Relaxed structures: Fm-3m Co2MnSn(110) on Pm-3m Ti3AlC(110)

1 cell of Co2MnSn(110) on 1 of Ti3AlC(110), with [1-10] along [001]; the film is strained by −0.8% and −0.8% in the plane and +0.9% along its normal. The learned potential PET-MAD placed the film on the substrate, for up to three pairs of terminations. DFT then relaxed up to 6 Å on each side of the interface, with the rest of the substrate held and the rest of the film rigid, and the same atoms of each slab alone.

The interface (4 Al, 4 C, 12 Co, 6 Mn, 6 Sn and 12 Ti atoms), relaxed in r2SCAN+rVV10:
44
Lattice="4.163 0 0 0 5.8873 0 0 0 36" pbc="T T F"
Ti 4.162 2.942 6.535
C 2.083 2.941 6.698
Al 4.162 0.002 6.862
Ti 2.082 1.437 8.04
Ti 2.083 4.449 8.04
Al 4.162 2.943 9.548
C 2.082 0 9.574
Ti 0 5.883 9.651
Ti 2.086 1.47 11.042
Ti 2.084 4.412 11.037
Ti 0.003 2.951 12.448
Al 0.003 0.005 12.544
C 2.084 2.944 12.508
Ti 2.085 1.493 13.999
Ti 2.085 4.428 13.968
Al 0.003 2.947 15.41
Ti 0.003 0 15.494
C 2.084 0.003 15.486
Ti 2.084 4.362 16.876
Ti 2.084 1.463 16.956
Co 2.084 0.042 18.881
Mn 0.003 1.492 18.875
Co 2.084 2.92 18.896
Sn 0.003 4.425 18.864
Co 0.003 0.004 20.991
Co 0.003 2.958 21.001
Sn 2.084 1.48 21.064
Mn 2.084 4.423 21.067
Co 2.085 0.011 23.148
Co 2.084 2.955 23.147
Sn 0.003 4.427 23.133
Mn 0.003 1.482 23.15
Co 0.003 0.011 25.25
Sn 2.084 1.483 25.25
Co 0.003 2.955 25.25
Mn 2.084 4.427 25.25
Co 2.084 0.011 27.368
Mn 0.003 1.483 27.368
Co 2.084 2.955 27.368
Sn 0.003 4.427 27.368
Co 0.003 0.011 29.485
Sn 2.084 1.483 29.485
Co 0.003 2.955 29.485
Mn 2.084 4.427 29.485

The slab of Pm-3m Ti3AlC(110) alone (4 Al, 4 C and 12 Ti atoms), relaxed in r2SCAN+rVV10:
20
Lattice="4.163 0 0 0 5.8873 0 0 0 24" pbc="T T F"
Ti 4.162 2.942 6.856
C 2.083 2.941 7.019
Al 4.162 0.002 7.183
Ti 2.082 1.437 8.361
Ti 2.083 4.449 8.361
C 2.082 0 9.895
Al 4.162 2.943 9.869
Ti 0 5.883 9.972
Ti 2.086 1.47 11.363
Ti 2.084 4.412 11.358
Al 0.002 0 12.837
Ti 0.002 2.944 12.814
C 2.083 2.944 12.833
Ti 2.084 1.473 14.316
Ti 2.084 4.419 14.31
Ti 0.002 0 15.655
C 2.083 0 15.824
Al 0.002 2.943 15.819
Ti 2.083 1.507 17.133
Ti 2.083 4.376 17.127

The strained slab of Fm-3m Co2MnSn(110) alone (12 Co, 6 Mn and 6 Sn atoms), relaxed in r2SCAN+rVV10:
24
Lattice="4.163 0 0 0 5.8873 0 0 0 24" pbc="T T F"
Sn 0.003 4.431 6.613
Co 2.085 0.05 6.694
Co 2.085 2.925 6.695
Mn 0.003 1.487 6.854
Co 0.003 2.994 8.825
Mn 2.085 4.431 8.822
Co 0.003 5.867 8.825
Sn 2.085 1.487 8.861
Co 2.085 0.015 10.949
Mn 0.004 1.487 10.945
Co 2.085 2.96 10.949
Sn 0.004 4.431 10.953
Co 0.004 0.016 13.059
Sn 2.085 1.488 13.059
Co 0.004 2.959 13.059
Mn 2.085 4.431 13.059
Co 2.085 0.016 15.176
Mn 0.004 1.488 15.176
Co 2.085 2.959 15.176
Sn 0.004 4.431 15.176
Co 0.004 0.016 17.293
Sn 2.085 1.488 17.293
Co 0.004 2.959 17.293
Mn 2.085 4.431 17.293

The interface (4 Al, 4 C, 12 Co, 6 Mn, 6 Sn and 12 Ti atoms), relaxed in r2SCAN+rVV10:
44
Lattice="4.163 0 0 0 5.8873 0 0 0 35.84" pbc="T T F"
Ti 2.075 1.429 6.591
Ti 2.076 4.454 6.6
Al 4.158 2.942 7.903
C 2.075 0.002 8.015
Ti 4.157 5.885 8.015
Ti 2.082 1.483 9.464
Ti 2.079 4.405 9.463
Al 4.159 0.002 10.919
C 2.077 2.943 10.929
Ti 4.159 2.943 10.928
Ti 2.078 4.456 12.357
Ti 2.079 1.516 12.451
Al 4.16 2.914 13.829
C 2.079 0.002 13.866
Ti 4.16 5.848 13.908
Ti 2.079 4.309 15.261
Ti 2.079 1.289 15.505
C 2.081 2.95 16.703
Al 4.162 5.733 16.717
Ti 4.162 2.911 16.897
Mn 2.082 2.729 18.702
Sn 2.083 5.696 18.75
Co 0.001 1.29 18.764
Co 0.001 4.252 18.826
Co 2.083 1.293 20.873
Sn 0.001 2.757 20.9
Co 2.082 4.23 20.87
Mn 0.002 5.715 20.951
Co 0.004 1.302 23.004
Mn 2.084 2.765 23
Co 0.004 4.231 22.998
Sn 2.086 5.706 23.003
Co 2.084 1.296 25.109
Sn 0.003 2.768 25.109
Co 2.084 4.24 25.109
Mn 0.003 5.712 25.109
Co 0.003 1.296 27.226
Mn 2.084 2.768 27.226
Co 0.003 4.24 27.226
Sn 2.084 5.712 27.226
Co 2.084 1.296 29.343
Sn 0.003 2.768 29.343
Co 2.084 4.24 29.343
Mn 0.003 5.712 29.343

The slab of Pm-3m Ti3AlC(110) alone (4 Al, 4 C and 12 Ti atoms), relaxed in r2SCAN+rVV10:
20
Lattice="4.163 0 0 0 5.8873 0 0 0 24" pbc="T T F"
Ti 2.075 1.429 6.853
Ti 2.076 4.454 6.862
Al 4.158 2.942 8.165
C 2.075 0.002 8.277
Ti 4.157 5.885 8.278
Ti 2.082 1.483 9.726
Ti 2.079 4.405 9.726
Al 4.159 0.002 11.181
C 2.077 2.943 11.191
Ti 4.159 2.943 11.19
Ti 2.078 1.462 12.651
Ti 2.078 4.423 12.652
Ti 4.159 5.886 14.048
C 2.077 0 14.145
Al 4.159 2.943 14.16
Ti 2.078 1.437 15.696
Ti 2.078 4.451 15.697
Al 4.159 0.001 16.856
C 2.078 2.944 17.066
Ti 4.16 2.943 17.238

The interface (4 Al, 4 C, 12 Co, 6 Mn, 6 Sn and 12 Ti atoms), relaxed in r2SCAN+rVV10:
44
Lattice="4.163 0 0 0 5.8873 0 0 0 38.4" pbc="T T F"
Ti 2.078 1.642 7.468
C 2.08 5.856 8.465
Ti 0 5.812 8.609
Al 4.161 2.794 8.767
Ti 2.08 4.271 9.898
Ti 2.082 1.367 10.161
C 2.077 2.937 11.518
Al 4.159 5.826 11.506
Ti 4.158 2.903 11.576
Ti 2.081 1.472 12.986
Ti 2.081 4.416 12.986
Ti 4.16 5.859 14.326
Al 4.158 2.898 14.513
C 2.079 5.871 14.482
Ti 2.078 4.296 15.88
Ti 2.078 1.356 16.078
Al 4.158 5.761 17.074
C 2.071 2.951 17.558
Ti 4.154 2.817 17.688
Ti 2.078 4.87 18.572
Co 2.071 2.656 19.57
Sn 4.152 1.006 20.128
Mn 4.149 3.962 20.366
Co 2.069 5.479 20.645
Co 0.003 2.384 22.416
Co 4.162 5.428 22.415
Sn 2.083 3.851 22.501
Mn 2.089 0.987 22.603
Sn 0.003 0.964 24.616
Co 2.084 2.454 24.617
Mn 0.003 3.92 24.587
Co 2.084 5.372 24.599
Mn 2.084 0.975 26.718
Co 0.003 2.447 26.718
Sn 2.084 3.919 26.718
Co 0.003 5.391 26.718
Sn 0.003 0.975 28.835
Co 2.084 2.447 28.835
Mn 0.003 3.919 28.835
Co 2.084 5.391 28.835
Mn 2.084 0.975 30.952
Co 0.003 2.447 30.952
Sn 2.084 3.919 30.952
Co 0.003 5.391 30.952

The slab of Pm-3m Ti3AlC(110) alone (4 Al, 4 C and 12 Ti atoms), relaxed in r2SCAN+rVV10:
20
Lattice="4.163 0 0 0 5.8873 0 0 0 25.6" pbc="T T F"
Ti 2.078 1.642 7.282
C 2.08 5.856 8.279
Ti 0 5.812 8.422
Al 4.161 2.794 8.581
Ti 2.08 4.271 9.712
Ti 2.082 1.367 9.975
C 2.077 2.937 11.332
Al 4.159 5.826 11.32
Ti 4.158 2.903 11.389
Ti 2.081 1.472 12.8
Ti 2.081 4.416 12.8
Ti 4.162 5.852 14.194
Al 4.162 2.877 14.301
C 2.08 5.876 14.285
Ti 2.081 4.286 15.659
Ti 2.081 1.344 15.905
Al 4.162 5.72 17.024
Ti 4.162 2.904 17.198
C 2.081 2.875 17.383
Ti 2.081 4.562 18.354
